Relaxed surfaces of H2Ta8CoSiSb4 (I422)

Miller indices refer to the conventional cell with roughly a = 6.2 Å, c = 14.0 Å. A slab's termination, or an adsorbate's site, needn't be the most stable one. Unless it was free, the lattice is the bulk crystal's, which may come from another functional.

A (001) slab (4 Co, 8 H, 16 Sb, 4 Si and 32 Ta atoms), relaxed in r2SCAN with the first 24 atoms held:
64
Lattice="9.0602 0 0 0 9.0821 0 0 0 26.213" pbc="T T F"
Sb 6.795 0.832 11.975
Sb 0.829 2.271 11.975
Sb 3.701 2.271 11.975
Sb 6.795 3.709 11.975
Sb 2.265 5.373 11.975
Sb 5.359 6.812 11.975
Sb 8.232 6.812 11.975
Sb 2.265 8.25 11.975
Ta 2.237 0.722 14.238
Ta 8.335 2.248 14.239
Ta 5.255 2.293 14.239
Ta 2.293 3.82 14.238
Ta 6.767 5.263 14.238
Ta 0.725 6.834 14.239
Ta 3.805 6.789 14.239
Ta 6.823 8.361 14.238
Co 0 0 15.369
Si 4.53 0 15.369
H 2.265 2.271 15.361
H 6.795 2.271 15.376
Si 0 4.541 15.369
Co 4.53 4.541 15.369
H 2.265 6.812 15.376
H 6.795 6.812 15.361
Ta 6.734 0.677 7.534
Ta 3.855 2.21 7.534
Ta 0.675 2.331 7.534
Ta 6.856 3.864 7.534
Ta 2.204 5.218 7.534
Ta 8.386 6.751 7.534
Ta 5.205 6.872 7.534
Ta 2.326 8.405 7.534
Co 4.53 0 8.3
Co 0 4.541 8.3
H 2.265 2.271 8.539
H 6.795 2.271 8.535
H 2.265 6.812 8.535
H 6.795 6.812 8.539
Si 0 0 8.648
Si 4.53 4.541 8.648
Ta 2.32 0.756 9.706
Ta 5.285 2.217 9.704
Ta 8.305 2.324 9.704
Ta 2.21 3.785 9.706
Ta 6.85 5.297 9.706
Ta 0.755 6.758 9.704
Ta 3.775 6.865 9.704
Ta 6.74 8.326 9.706
Ta 6.826 0.7 16.533
Ta 0.699 2.241 16.53
Ta 3.831 2.301 16.53
Ta 6.764 3.841 16.533
Ta 2.296 5.241 16.533
Ta 5.229 6.782 16.53
Ta 8.361 6.842 16.53
Ta 2.234 8.382 16.533
Sb 2.396 0.797 18.84
Sb 5.323 2.134 18.841
Sb 8.267 2.407 18.841
Sb 2.134 3.744 18.84
Sb 6.926 5.338 18.84
Sb 0.793 6.675 18.841
Sb 3.737 6.948 18.841
Sb 6.664 8.285 18.84

A (114) slab (8 Co, 16 H, 32 Sb, 8 Si and 64 Ta atoms, net moment 3.9 μB), relaxed in r2SCAN with the first 44 atoms held:
128
Lattice="9.0602 0 0 0 22.6773 0 0 0 25.7746" pbc="T T F"
H 2.265 1.397 11.522
H 6.795 1.388 11.534
Ta 2.293 3.31 11.55
Sb 5.359 7.061 11.528
Sb 8.232 7.061 11.528
Ta 2.293 10.813 11.506
H 2.265 12.726 11.534
H 6.795 12.735 11.522
Ta 6.823 14.648 11.55
Sb 0.829 18.4 11.528
Sb 3.701 18.4 11.528
Ta 6.823 22.152 11.506
Ta 0.725 0.697 12.419
Ta 3.805 0.734 12.447
Ta 6.767 4.466 12.414
Sb 2.265 8.214 12.389
Ta 5.255 12.036 12.419
Ta 8.335 12.073 12.447
Ta 2.237 15.804 12.414
Sb 6.795 19.552 12.389
Si 0 3.211 12.887
Co 4.53 3.211 12.887
Co 0 14.549 12.887
Si 4.53 14.549 12.887
Ta 3.805 5.687 13.328
Ta 8.335 17.026 13.328
Ta 6.767 1.956 13.361
Ta 0.725 5.724 13.355
Sb 6.795 9.546 13.385
Ta 2.237 13.295 13.361
Ta 5.255 17.063 13.355
Sb 2.265 20.885 13.385
Ta 2.293 3.112 14.225
H 6.795 5.034 14.241
Sb 0.829 10.699 14.247
Sb 3.701 10.699 14.247
Ta 6.823 14.45 14.225
H 2.265 16.373 14.241
Sb 5.359 22.037 14.247
Sb 8.232 22.037 14.247
H 2.265 5.025 14.253
Ta 6.823 6.947 14.268
H 6.795 16.364 14.253
Ta 2.293 18.286 14.268
H 5.771 21.611 7.258
H 6.749 8.673 7.424
H 2.452 20.066 7.376
Ta 2.142 8.75 7.57
Si 9.054 18.74 7.648
Co 0.056 7.452 7.719
Ta 6.785 19.9 7.668
Sb 8.976 12.57 7.796
Sb 0.091 1.175 7.894
H 4.087 8.203 7.929
Sb 2.794 13.75 7.903
Sb 6.212 2.458 7.973
Ta 8.347 9.785 8.053
Ta 0.905 21.142 8.068
Ta 3.891 21.129 8.136
Ta 5.355 9.823 8.281
Sb 5.77 14.679 8.723
Sb 3.28 3.284 8.771
Ta 6.795 22.379 8.813
Ta 2.302 11.054 8.876
Ta 2.264 18.853 8.931
Ta 6.825 7.531 9.017
Sb 7.431 4.626 9.463
Sb 1.742 15.921 9.499
Ta 2.308 0.791 9.636
Ta 6.845 12.287 9.68
Ta 3.728 8.528 9.774
Ta 0.836 8.469 9.87
Ta 5.344 19.772 9.872
Ta 8.304 19.983 9.858
Co 4.641 11.053 10.217
Co 0.022 22.412 10.201
Sb 2.298 5.857 10.31
Si 0.016 10.906 10.306
Sb 6.654 17.18 10.33
Si 4.542 22.239 10.292
Ta 3.89 13.452 10.549
Ta 5.171 2.112 10.623
Ta 8.316 2.184 10.56
Ta 0.718 13.5 10.572
Ta 6.811 9.61 10.672
Ta 2.189 20.939 10.681
Ta 2.281 8.15 15.103
Ta 6.719 19.499 15.094
Ta 5.248 4.26 15.203
Ta 8.42 4.308 15.225
Ta 0.64 15.648 15.152
Ta 3.786 15.576 15.215
Sb 2.124 0.58 15.445
Si 4.546 6.854 15.468
Sb 6.828 11.903 15.465
Si 0.012 18.198 15.482
Co 0.111 6.707 15.557
Co 4.552 18.025 15.574
Ta 5.366 9.291 15.905
Ta 3.774 20.454 15.916
Ta 0.814 20.665 15.902
Ta 8.258 9.232 16.001
Ta 2.315 5.473 16.094
Ta 6.838 16.97 16.139
Sb 6.272 1.839 16.275
Sb 2.901 13.134 16.311
Ta 2.295 10.23 16.758
Ta 6.794 21.585 16.843
Ta 6.832 6.706 16.898
Sb 7.81 14.476 17.003
Ta 2.265 18.058 16.962
Sb 1.24 3.081 17.052
Ta 0.825 7.937 17.493
Ta 8.421 19.308 17.639
Ta 3.817 7.975 17.722
Ta 5.435 19.295 17.707
H 8.617 9.557 17.845
Sb 1.682 15.302 17.801
Sb 7.324 4.01 17.871
Sb 4.621 16.586 17.88
Sb 4.446 5.19 17.978
Co 4.586 10.308 18.056
Ta 2.255 20.537 18.107
Si 4.524 21.697 18.126
Ta 6.672 9.01 18.205
H 2.219 9.087 18.35
H 6.982 20.372 18.398
H 1.241 18.826 18.516

A (314) slab (8 Co, 16 H, 32 Sb, 8 Si and 64 Ta atoms, net moment 0.2 μB), relaxed in r2SCAN with the first 54 atoms held:
128
Lattice="8.161 0 0 -3.1318 19.6655 0 0 0 29.428" pbc="T T F"
Ta 0.316 16.353 12.047
H 5 8.184 12.078
Ta 4.081 9.863 12.075
Ta -0.555 13.069 12.096
Ta 4.921 13.087 12.051
H -0.634 18.014 12.086
Sb 2.183 14.428 12.634
Ta 1.536 1.345 12.671
Ta -2.435 17.786 12.695
Sb 2.98 17.751 12.719
Co 3.749 5.363 12.952
Si -1.897 15.196 12.952
Ta 4.286 2.816 13.227
Sb 7.032 2.808 13.186
Sb -0.332 6.132 13.271
Ta 0.285 19.197 13.277
H 2.485 2.546 13.819
Ta 1.567 4.224 13.815
Ta 2.407 7.448 13.792
Ta 5.091 7.43 13.836
Ta 5.962 10.714 13.787
H 5.012 12.375 13.826
Sb -0.332 8.789 14.374
Ta 3.212 12.147 14.435
Ta 4.05 15.372 14.411
Sb 0.466 12.113 14.459
Si 3.749 9.558 14.693
Co -1.897 19.39 14.693
Sb 1.386 16.835 14.926
Sb 5.315 0.493 15.011
Ta 5.931 13.558 15.017
Ta -1.36 16.843 14.968
Ta -0.108 1.81 15.532
Ta 3.448 5.076 15.527
Ta 2.577 1.792 15.576
H 2.498 6.737 15.567
H 5 16.573 15.559
Ta 4.081 18.251 15.555
Sb 5.315 3.151 16.114
Ta 0.697 6.509 16.175
Sb 6.112 6.474 16.199
Ta 1.536 9.734 16.151
Si 1.234 3.919 16.433
Co 3.749 13.752 16.433
Sb -1.129 11.197 16.666
Ta 4.286 11.204 16.708
Ta 3.417 7.92 16.757
Sb -0.332 14.52 16.752
H -0.017 1.098 17.307
H 2.485 10.934 17.299
Ta 1.567 12.613 17.295
Ta 2.407 15.837 17.272
Ta 5.091 15.819 17.316
Ta -2.199 19.103 17.268
H 4.784 0.562 7.274
Sb 1.346 0.161 7.675
Co 5.923 2.869 7.879
Ta 0.696 18.596 8.018
Sb 1.846 3.486 8.095
Sb 2.296 6.491 8.212
Ta 6.462 0.45 8.285
H -0.653 9.729 8.497
Ta 3.774 1.573 8.694
Ta 7.278 4.646 8.802
Ta 4.457 4.812 8.845
Sb 2.961 9.569 8.865
H -0.704 14.319 8.96
Ta 0.114 8.03 9.1
Si 6.039 6.845 9.287
Sb 4.027 14.108 9.32
Ta 5.723 9.452 9.469
Ta -1.714 12.777 9.644
Sb 4.452 17.241 9.615
Co 0.58 16.622 9.659
Ta 0.921 14.091 9.998
Ta 0.228 10.698 10.079
Ta -0.818 18.739 10.231
Ta 6.046 2.317 10.313
Ta -1.637 15.559 10.329
Ta 2.094 18.827 10.303
H 4.911 3.941 10.423
Ta 3.921 7.08 10.731
Sb 7.949 0.331 10.802
Ta 3.141 3.732 11.029
Sb 0.442 3.756 10.954
Si 3.765 1.167 11.243
Sb 2.437 11.886 11.156
Co 6.328 10.892 11.297
Sb 1.522 8.457 11.422
Ta 5.854 5.193 11.519
Ta -1.298 8.237 11.496
Ta 6.286 0.846 17.766
Ta 7.193 4.079 17.87
Sb 3.476 0.865 17.994
Co 1.273 8.048 18.108
Si 3.791 17.997 18.094
Sb -0.423 17.156 18.265
Sb 4.514 5.388 18.436
Ta 1.778 5.502 18.434
Sb 5.23 8.949 18.54
Ta 1.07 2.32 18.719
Ta -1.061 6.91 18.917
Ta -0.073 10.054 18.943
Ta 3.63 13.392 18.886
H -0.015 5.296 19.005
Ta 2.738 10.219 19.176
Ta 0.881 14.777 19.338
Ta 1.777 18.412 19.592
Co 6.893 2.435 19.827
Ta 3.395 16.113 19.798
Sb 5.509 11.593 19.907
Si 1.246 12.249 19.881
Ta 7.395 0.067 20.041
Sb -2.221 14.933 20.081
Ta 4.723 1.443 20.346
H 2.534 14.474 20.314
Sb -1.122 19.327 20.532
Ta 5.842 4.427 20.579
Ta 1.196 7.676 20.55
Ta 0.454 4.528 20.667
Ta 6.677 8.975 20.993
H 2.457 19.491 21.114
Sb 3.119 5.766 21.248
Sb 2.494 2.748 21.353
Ta 1.079 10.216 21.447
Si -0.995 6.515 21.507
Sb 3.581 9.087 21.767
H -0.633 10.035 22.343

A (114) slab (8 Co, 16 H, 32 Sb, 8 Si and 64 Ta atoms, net moment 3.2 μB), relaxed in r2SCAN with the first 44 atoms held:
128
Lattice="12.2101 0 0 5.4873 16.827 0 0 0 25.7746" pbc="T T F"
Ta 10.892 1.883 11.506
H 12.658 2.618 11.534
Sb 6.25 3.389 11.528
Sb 5.184 6.057 11.528
H 10.986 6.828 11.522
Ta 12.773 7.512 11.55
Ta 7.531 10.296 11.506
H 9.297 11.032 11.534
Sb 15.099 11.803 11.528
Sb 14.033 14.471 11.528
H 7.624 15.242 11.522
Ta 9.411 15.926 11.55
Sb 8.468 0.944 12.389
Ta 3.296 3.786 12.414
Ta 10.942 5.153 12.447
Ta 9.765 7.999 12.419
Sb 5.107 9.358 12.389
Ta 12.145 12.2 12.414
Ta 7.581 13.566 12.447
Ta 6.404 16.412 12.419
Si 2.982 1.191 12.887
Co 13.511 5.398 12.887
Si 11.83 9.605 12.887
Co 10.15 13.811 12.887
Ta 3.332 6.99 13.328
Ta 12.18 15.404 13.328
Ta 5.585 1.45 13.355
Ta 0.966 2.855 13.361
Sb 8.025 5.645 13.385
Ta 14.433 9.864 13.355
Ta 9.814 11.268 13.361
Sb 4.663 14.059 13.385
Sb 11.308 0.532 14.247
Sb 10.243 3.2 14.247
H 3.834 3.971 14.241
Ta 12.589 7.439 14.225
Sb 7.947 8.946 14.247
Sb 6.881 11.613 14.247
H 12.683 12.385 14.241
Ta 9.228 15.852 14.225
Ta 5.621 4.655 14.268
H 14.355 8.174 14.253
Ta 14.47 13.068 14.268
H 10.994 16.588 14.253
H 6.549 8.059 6.537
H 6.911 5.456 7.343
Ta 9.01 0.864 7.526
Ta 5.651 9.494 7.54
Si 14.069 15.245 7.647
Co 15.833 11.145 7.716
H 7.963 2.658 7.783
Sb 1.26 0.438 7.929
Sb 13.371 3.598 7.913
Sb 9.945 8.795 7.917
Sb 10.08 11.981 7.925
Ta 16.6 15.818 7.933
Ta 7.569 7.281 7.985
Ta 5.43 12.652 8.101
Ta 8.538 4.589 8.239
H 16.529 14.055 8.662
Sb 13.132 6.613 8.762
Ta 7.738 10.487 8.837
Sb 9.802 15.02 8.773
Ta 11.122 1.996 8.86
Ta 14.869 13.278 9
Ta 6.041 5.002 9.066
Sb 3.605 3.314 9.487
Sb 12.519 11.641 9.46
Ta 10.461 6.599 9.623
Ta 7.117 14.997 9.622
Ta 8.209 2.378 9.675
Ta 4.816 10.762 9.822
Ta 6.024 8.111 9.887
Ta 14.796 16.52 9.898
Si 10.142 4.06 10.239
Co 8.612 8.326 10.248
Co 17.442 16.687 10.169
Sb 6.237 0.181 10.349
Sb 2.953 8.434 10.34
Si 6.744 12.479 10.298
Ta 1.754 1.502 10.601
Ta 12.719 4.408 10.604
Ta 10.598 9.946 10.592
Ta 9.345 12.82 10.58
Ta 8.082 5.749 10.662
Ta 4.733 14.198 10.68
Ta 8.313 1.015 15.074
Ta 5.066 9.36 15.121
Ta 11.433 13.63 15.141
Ta 3.645 2.254 15.198
Ta 2.577 5.195 15.183
Ta 12.5 10.638 15.223
Sb 6.812 15.014 15.386
Co 15.066 10.878 15.523
Si 13.543 15.178 15.514
Co 6.195 2.478 15.558
Si 4.616 6.756 15.567
Ta 8.23 4.031 15.836
Ta 7.174 6.847 15.778
Ta 4.875 12.542 15.932
Ta 14.885 8.411 16.118
Ta 16.112 15.319 16.052
Ta 11.567 16.77 16.168
Sb 1.063 2.219 16.315
Sb 10.077 6.336 16.25
Sb 9.93 10.474 16.372
Ta 10.32 1.771 16.715
Ta 5.464 4.665 16.937
Ta 7.065 10.157 16.883
Ta 14.259 12.997 16.906
Sb 13.047 6.513 17.033
Sb 9.609 14.922 16.987
Co 8.309 7.948 17.609
Ta 14.334 16.587 17.567
Ta 5.738 7.763 17.702
Ta 4.387 10.489 17.664
Ta 7.689 2.417 17.817
Sb 2.702 4.087 17.845
Sb 11.48 12.509 17.778
Sb 4.934 1.896 17.871
Sb 13.785 10.307 17.891
H 16.201 15.745 17.931
Ta 7.89 5.395 18.071
Si 6.286 12.226 18.171
Ta 16.517 13.765 18.189
H 5.945 9.568 18.423
H 9.403 1.506 18.451
H 8.039 3.774 19.161

A (114) slab (4 Co, 8 H, 16 Sb, 4 Si and 32 Ta atoms, net moment 0.6 μB), relaxed in r2SCAN with the first 26 atoms held:
64
Lattice="9.0602 0 0 4.5301 11.3386 0 0 0 25.7866" pbc="T T F"
Sb 11.325 8.64 11.036
Ta 0.725 1.124 11.066
Ta 3.805 1.161 11.093
Ta 6.767 4.892 11.06
Co 4.53 3.637 11.534
Si 9.06 3.637 11.534
Ta 6.767 2.383 12.008
Ta 3.805 6.114 11.975
Ta 9.785 6.151 12.002
Sb 6.795 9.973 12.032
Ta 2.293 3.538 12.872
H 2.265 5.452 12.899
H 6.795 5.46 12.887
Ta 6.823 7.374 12.915
Sb 9.889 11.125 12.893
Sb 12.762 11.125 12.893
Sb 2.265 0.939 13.755
Ta 5.255 4.761 13.784
Ta 8.335 4.798 13.812
Ta 11.297 8.53 13.779
Si 4.53 7.275 14.253
Co 9.06 7.275 14.253
Ta 11.297 6.02 14.726
Ta 5.255 9.788 14.721
Ta 8.335 9.751 14.693
Sb 6.795 2.272 14.751
H 11.637 9.597 7.313
Sb 10.286 3.765 7.446
Ta 7.005 0.362 7.784
Sb 6.697 4.441 7.981
Si 4.452 0.188 8.56
Ta 2.202 1.425 8.595
Ta 10.164 9.277 8.6
Ta 3.865 9.213 8.827
Co 0.07 0.074 8.931
Sb 11.301 6.414 8.862
Ta 5.088 2.616 9.309
Ta 8.355 2.651 9.279
Ta 6.872 10.115 9.347
Sb 5.452 7.153 9.798
H 6.718 1.945 10.136
Sb 8.306 7.594 10.07
Ta 2.255 3.969 10.209
Ta 11.158 11.31 10.249
H 2.247 2.021 10.344
H 6.791 8.913 15.459
Ta 11.186 10.935 15.518
Ta 6.842 6.966 15.551
Sb 3.732 3.378 15.708
H 11.27 8.964 15.664
Sb 9.939 3.822 16.084
Ta 2.265 0.875 16.432
Ta 3.832 8.332 16.486
Ta 9.604 8.312 16.547
Co 4.536 10.807 16.912
Ta 8.356 1.735 17.022
Sb 6.806 4.523 16.95
Si 8.946 10.811 17.121
Ta 5.599 1.702 17.179
Ta 6.7 9.556 17.193
Sb 11.336 6.534 17.832
Ta 11.456 10.661 18.017
Sb 7.532 7.135 18.367
H 7.016 1.371 18.525
